Relaxed structures: Pnma Cs2S(100) on I-4 Cu2ZnSnS4(100)

1 cell of Cs2S(100) on 1 of Cu2ZnSnS4(100), with [010] along [010]; the film is strained by +3.4% and +0.8% in the plane and −2.4% along its normal. The learned potential PET-MAD placed the film on the substrate, for up to three pairs of terminations. DFT then relaxed up to 6 Å on each side of the interface, with the rest of the substrate held and the rest of the film rigid, and the same atoms of each slab alone.

The interface (20 Cs, 18 Cu, 46 S, 9 Sn and 9 Zn atoms), relaxed in r2SCAN+rVV10:
102
Lattice="5.3958 0 0 0 10.7689 0 0 0 60.48" pbc="T T F"
S 1.429 9.623 7.219
S 3.938 6.584 7.283
Sn 2.661 8.156 8.532
Cu 0.255 10.191 8.925
Zn 5.148 5.97 8.983
Cu 2.686 2.675 9.751
S 1.24 1.166 10.077
S 4.138 4.163 10.129
S 1.423 6.748 10.227
S 4.058 9.38 10.207
Cu 2.729 5.372 11.504
Cu 0.019 8.05 11.488
Zn 2.709 10.719 11.501
Sn 0.029 2.676 11.592
S 4.102 6.687 12.803
S 1.262 9.462 12.841
S 1.463 4.11 12.938
S 3.975 1.28 12.966
Cu 0 0 14.23
Cu 2.698 2.692 14.23
Zn 0 5.385 14.23
Sn 2.698 8.077 14.23
S 1.393 1.3 15.5
S 3.968 4.085 15.535
S 4.125 9.469 15.623
S 1.305 6.684 15.657
Zn 2.698 0 16.928
Sn 0 2.692 16.928
Cu 2.698 5.385 16.928
Cu 0 8.077 16.928
S 4.091 6.684 18.198
S 1.27 9.469 18.233
S 1.428 4.085 18.321
S 4.003 1.3 18.355
Cu 0 0 19.626
Cu 2.698 2.692 19.626
Zn 0 5.385 19.626
Sn 2.698 8.077 19.626
S 1.393 1.3 20.896
S 3.968 4.085 20.931
S 4.125 9.469 21.018
S 1.305 6.684 21.053
Zn 2.698 0 22.324
Sn 0 2.692 22.324
Cu 2.698 5.385 22.324
Cu 0 8.077 22.324
S 4.091 6.684 23.594
S 1.27 9.469 23.629
S 1.428 4.085 23.716
S 4.003 1.3 23.751
Cu 0 0 25.021
Cu 2.698 2.692 25.021
Zn 0 5.385 25.021
Sn 2.698 8.077 25.021
S 1.434 1.276 26.264
S 3.941 4.086 26.301
S 4.117 9.478 26.433
S 1.31 6.679 26.453
Sn 5.378 2.652 27.649
Cu 2.629 5.254 27.778
Cu 0.05 8.086 27.786
Zn 2.628 10.712 27.775
S 3.976 6.717 28.897
S 4.149 1.177 29.214
S 1.171 4.153 29.214
S 1.244 9.503 29.153
Cu 2.828 2.842 29.27
Zn 0.535 6.408 29.899
Sn 3.131 8.456 30.587
Cu 5.119 10.249 30.693
S 1.643 6.837 31.735
Cs 1.847 1.784 32.433
S 4.337 10.283 32.791
Cs 4.433 4.908 33.175
S 4.645 0.952 34.357
Cs 1.685 8.836 34.76
S 1.767 5.474 35.072
Cs 1.814 2.556 36.506
Cs 4.475 6.342 37.007
Cs 4.499 10.573 37.83
S 4.495 3.223 38.587
S 1.8 8.608 38.753
Cs 1.795 5.219 39.475
Cs 1.797 0.883 40.546
Cs 4.496 7.899 40.927
Cs 4.493 3.56 41.998
S 4.493 0.172 42.723
S 1.791 5.555 42.888
Cs 1.797 8.944 43.612
Cs 1.794 2.511 44.681
Cs 4.492 6.266 45.063
Cs 4.494 10.604 46.132
S 4.495 3.223 46.854
S 1.8 8.608 47.02
Cs 1.8 5.254 47.81
Cs 1.799 0.908 48.688
Cs 4.498 7.855 49.173
Cs 4.501 3.42 50.398
S 4.491 0.065 50.748
S 1.792 5.809 51.27
Cs 1.794 9.5 52.117
Cs 4.495 6.261 53.128

The strained slab of Pnma Cs2S(100) alone (20 Cs and 10 S atoms), relaxed in r2SCAN+rVV10:
30
Lattice="5.3958 0 0 0 10.7689 0 0 0 34.56" pbc="T T F"
Cs 1.828 0.932 7.048
Cs 4.524 4.071 8.051
S 4.526 0.454 8.821
S 1.825 5.461 9.297
Cs 1.825 8.813 9.708
Cs 1.827 2.499 10.93
Cs 4.523 6.289 11.385
Cs 4.525 10.626 12.274
S 4.524 3.227 13.056
S 1.829 8.613 13.222
Cs 1.824 5.224 13.944
Cs 1.827 0.887 15.014
Cs 4.525 7.903 15.396
Cs 4.522 3.564 16.467
S 4.523 0.176 17.192
S 1.821 5.559 17.357
Cs 1.827 8.948 18.081
Cs 1.824 2.516 19.149
Cs 4.521 6.271 19.532
Cs 4.523 10.609 20.601
S 4.524 3.227 21.322
S 1.829 8.613 21.488
Cs 1.829 5.258 22.279
Cs 1.828 0.912 23.157
Cs 4.528 7.86 23.642
Cs 4.53 3.424 24.866
S 4.52 0.069 25.216
S 1.821 5.814 25.739
Cs 1.823 9.504 26.585
Cs 4.524 6.265 27.596

The interface (20 Cs, 18 Cu, 46 S, 9 Sn and 9 Zn atoms), relaxed in r2SCAN+rVV10:
102
Lattice="5.3958 0 0 0 10.7689 0 0 0 60.48" pbc="T T F"
S 1.843 4.797 7.162
S 3.369 6.274 7.265
Sn 2.123 8.341 8.376
Zn 5.387 5.524 8.551
Cu 2.264 3.329 8.751
Cu 0.347 10.395 9.141
S 1.499 1.409 9.684
S 4.068 4.079 9.837
S 4.008 9.297 9.849
S 1.252 6.74 10.06
Zn 2.773 10.751 11.148
Sn 0.036 2.68 11.239
Cu 2.706 5.37 11.155
Cu 5.345 8.118 11.302
S 4.066 6.667 12.506
S 1.294 9.521 12.517
S 4.011 1.289 12.632
S 1.458 4.083 12.615
Cu 0 0 13.912
Cu 2.698 2.692 13.912
Zn 0 5.385 13.912
Sn 2.698 8.077 13.912
S 1.393 1.3 15.182
S 3.968 4.085 15.217
S 1.305 6.684 15.339
S 4.125 9.469 15.305
Zn 2.698 0 16.61
Sn 0 2.692 16.61
Cu 2.698 5.385 16.61
Cu 0 8.077 16.61
S 4.091 6.684 17.88
S 1.27 9.469 17.915
S 4.003 1.3 18.037
S 1.428 4.085 18.003
Cu 0 0 19.308
Cu 2.698 2.692 19.308
Zn 0 5.385 19.308
Sn 2.698 8.077 19.308
S 1.393 1.3 20.578
S 3.968 4.085 20.613
S 1.305 6.684 20.735
S 4.125 9.469 20.7
Zn 2.698 0 22.006
Sn 0 2.692 22.006
Cu 2.698 5.385 22.006
Cu 0 8.077 22.006
S 4.091 6.684 23.276
S 1.27 9.469 23.311
S 4.003 1.3 23.433
S 1.428 4.085 23.398
Cu 0 0 24.703
Cu 2.698 2.692 24.703
Zn 0 5.385 24.703
Sn 2.698 8.077 24.703
S 1.356 1.343 25.952
S 3.993 4.059 26.014
S 1.319 6.67 26.126
S 4.113 9.486 26.083
Zn 2.624 0.03 27.363
Cu 2.708 5.372 27.415
Cu 5.348 8.037 27.399
Sn 0.053 2.739 27.483
S 1.286 9.425 28.615
S 4.12 6.625 28.651
S 3.924 1.339 28.863
S 1.505 4.128 28.875
Cu 4.754 10.122 29.431
Cu 3.249 3.271 29.967
Sn 3.017 8.335 30.113
Zn 0.102 5.585 30.292
S 1.445 7.075 31.478
S 4.405 4.078 31.602
Cs 0.989 0.964 31.991
Cs 4.165 8.202 33.748
Cs 1.783 4.226 33.81
S 3.801 0.947 34.329
S 1.445 7.047 35.553
Cs 1.367 10.229 36.4
Cs 4.145 6.103 37.254
Cs 4.105 2.106 37.599
S 4.123 9.471 38.719
S 1.428 4.085 38.885
Cs 1.423 7.474 39.607
Cs 1.426 1.042 40.678
Cs 4.125 4.795 41.059
Cs 4.121 9.133 42.13
S 4.122 1.753 42.855
S 1.42 7.138 43.02
Cs 1.426 3.75 43.744
Cs 1.423 10.182 44.812
Cs 4.12 6.427 45.195
Cs 4.123 2.089 46.264
S 4.123 9.471 46.986
S 1.428 4.085 47.152
Cs 1.429 7.44 47.942
Cs 1.428 1.016 48.82
Cs 4.127 4.838 49.305
Cs 4.129 9.274 50.529
S 4.119 1.86 50.879
S 1.421 6.884 51.402
Cs 1.422 3.194 52.249
Cs 4.124 6.432 53.26

The interface (20 Cs, 18 Cu, 46 S, 9 Sn and 9 Zn atoms), relaxed in r2SCAN+rVV10:
102
Lattice="5.3958 0 0 0 10.7689 0 0 0 60.48" pbc="T T F"
S 3.938 6.584 6.646
S 1.429 9.623 6.582
Sn 2.661 8.156 7.895
Zn 5.148 5.97 8.346
Cu 0.255 10.191 8.288
Cu 2.686 2.675 9.113
S 1.24 1.166 9.439
S 4.138 4.163 9.492
S 1.423 6.748 9.589
S 4.058 9.38 9.57
Cu 2.729 5.372 10.866
Cu 0.019 8.05 10.85
Zn 2.709 10.719 10.864
Sn 0.029 2.676 10.955
S 4.102 6.687 12.166
S 1.262 9.462 12.204
S 3.975 1.28 12.329
S 1.463 4.11 12.3
Cu 0 0 13.592
Cu 2.698 2.692 13.592
Zn 0 5.385 13.592
Sn 2.698 8.077 13.592
S 1.393 1.3 14.863
S 3.968 4.085 14.898
S 1.305 6.684 15.02
S 4.125 9.469 14.985
Zn 2.698 0 16.29
Sn 0 2.692 16.29
Cu 2.698 5.385 16.29
Cu 0 8.077 16.29
S 4.091 6.684 17.561
S 1.27 9.469 17.596
S 4.003 1.3 17.718
S 1.428 4.085 17.683
Cu 0 0 18.988
Cu 2.698 2.692 18.988
Zn 0 5.385 18.988
Sn 2.698 8.077 18.988
S 1.393 1.3 20.259
S 3.968 4.085 20.293
S 1.305 6.684 20.416
S 4.125 9.469 20.381
Zn 2.698 0 21.686
Sn 0 2.692 21.686
Cu 2.698 5.385 21.686
Cu 0 8.077 21.686
S 4.091 6.684 22.957
S 1.27 9.469 22.991
S 4.003 1.3 23.114
S 1.428 4.085 23.079
Cu 0 0 24.384
Cu 2.698 2.692 24.384
Zn 0 5.385 24.384
Sn 2.698 8.077 24.384
S 1.46 1.244 25.639
S 3.902 4.143 25.664
S 1.283 6.697 25.824
S 4.144 9.456 25.793
Sn 5.344 2.647 26.99
Cu 2.639 5.358 27.106
Cu 5.385 8.066 27.143
Zn 2.703 10.721 27.124
S 3.985 6.735 28.384
S 1.268 4.147 28.509
S 1.341 9.386 28.452
S 4.13 1.151 28.598
Cu 2.713 2.676 28.947
Zn 0.286 5.931 29.578
Cu 5.143 10.211 29.713
Sn 2.796 8.159 30.041
S 1.434 6.647 31.311
S 3.962 9.635 31.451
Cs 1.204 9.15 33.904
Cs 1.282 4.925 34.462
S 3.953 7.116 35.59
S 1.233 1.728 35.758
Cs 3.93 10.589 36.409
Cs 3.966 3.974 37.338
Cs 1.256 7.706 37.814
Cs 1.259 1.341 39.076
S 1.258 4.722 39.69
S 3.958 10.108 39.856
Cs 3.953 6.719 40.578
Cs 3.956 2.382 41.649
Cs 1.259 9.398 42.03
Cs 1.256 5.059 43.101
S 1.256 1.671 43.826
S 3.95 7.054 43.991
Cs 3.956 10.443 44.715
Cs 3.953 4.011 45.784
Cs 1.255 7.766 46.166
Cs 1.257 1.335 47.235
S 1.258 4.722 47.957
S 3.958 10.108 48.123
Cs 3.957 6.734 48.755
Cs 3.961 2.317 49.995
Cs 1.267 9.372 50.466
Cs 1.259 5.247 51.357
S 3.953 7.049 52.142
S 1.25 1.722 52.418
Cs 3.96 10.164 53.412
Cs 3.958 3.715 53.779

The strained slab of Pnma Cs2S(100) alone (20 Cs and 10 S atoms), relaxed in r2SCAN+rVV10:
30
Lattice="5.3958 0 0 0 10.7689 0 0 0 33.6" pbc="T T F"
Cs 1.253 9.19 6.997
Cs 1.258 4.865 7.39
S 3.954 7.201 8.286
S 1.251 1.712 8.56
Cs 3.95 10.689 9.363
Cs 3.959 4.046 10.258
Cs 1.26 7.767 10.737
Cs 1.26 1.403 11.939
S 1.26 4.785 12.581
S 3.96 10.171 12.746
Cs 3.955 6.782 13.468
Cs 3.958 2.446 14.539
Cs 1.261 9.461 14.92
Cs 1.258 5.123 15.991
S 1.258 1.735 16.717
S 3.952 7.118 16.881
Cs 3.958 10.506 17.605
Cs 3.955 4.074 18.674
Cs 1.257 7.829 19.056
Cs 1.259 1.398 20.126
S 1.26 4.785 20.847
S 3.96 10.171 21.013
Cs 3.959 6.797 21.645
Cs 3.963 2.38 22.886
Cs 1.268 9.435 23.356
Cs 1.261 5.31 24.247
S 3.955 7.113 25.033
S 1.252 1.785 25.309
Cs 3.962 10.227 26.302
Cs 3.96 3.778 26.67
